Relaxed structures from a DFT study of a free-standing (110) film of 4 cation layers cut from rutile (P42/mnm) TiO2; 2×1 cell, with 2 × (O replaced by 2 F) on each face per 38 Å² cell

They can include metastable forms, forms that only their symmetry keeps from distorting, and reference structures, such as a clean host or a free molecule. Many lattices were held, and may come from another functional. Learned potentials proposed many of the starting structures, and made any amorphous part.

A film (8 F, 28 O and 16 Ti atoms), relaxed in r2SCAN+rVV10:
52
Lattice="5.9013 0 0 0 6.4826 0 0 0 27.7" pbc="T T F"
F 2.946 6.454 7.021
F 5.896 6.454 7.021
F 2.946 3.225 7.745
F 5.897 3.225 7.745
Ti 2.948 6.476 8.766
Ti 5.899 6.476 8.766
O 1.471 1.271 8.932
O 4.422 1.271 8.932
O 1.471 5.176 8.94
O 4.422 5.176 8.94
Ti 1.472 3.239 9.071
Ti 4.422 3.239 9.071
O 2.947 3.223 10.236
O 5.897 3.223 10.236
O 2.946 6.466 10.925
O 5.897 6.466 10.925
Ti 1.47 6.462 12.102
Ti 4.421 6.462 12.102
O 1.471 1.958 12.223
O 4.421 1.958 12.223
O 1.47 4.488 12.22
O 4.421 4.488 12.22
Ti 2.945 3.222 12.365
Ti 5.895 3.222 12.365
O 2.946 6.464 13.472
O 5.896 6.464 13.472
O 2.946 3.227 14.228
O 5.896 3.227 14.228
Ti 2.943 6.465 15.335
Ti 5.894 6.465 15.335
O 1.469 1.25 15.476
O 4.42 1.25 15.476
O 1.47 5.202 15.481
O 4.421 5.202 15.481
Ti 1.468 3.223 15.597
Ti 4.419 3.223 15.598
O 2.945 3.224 16.775
O 5.895 3.224 16.775
O 2.945 6.475 17.464
O 5.896 6.475 17.464
Ti 1.471 6.467 18.629
Ti 4.421 6.467 18.629
O 1.47 1.944 18.769
O 4.421 1.944 18.769
O 1.469 4.521 18.758
O 4.42 4.521 18.758
Ti 2.945 3.228 18.934
Ti 5.895 3.228 18.934
F 2.945 6.471 19.955
F 5.896 6.471 19.955
F 2.945 3.245 20.679
F 5.896 3.245 20.679
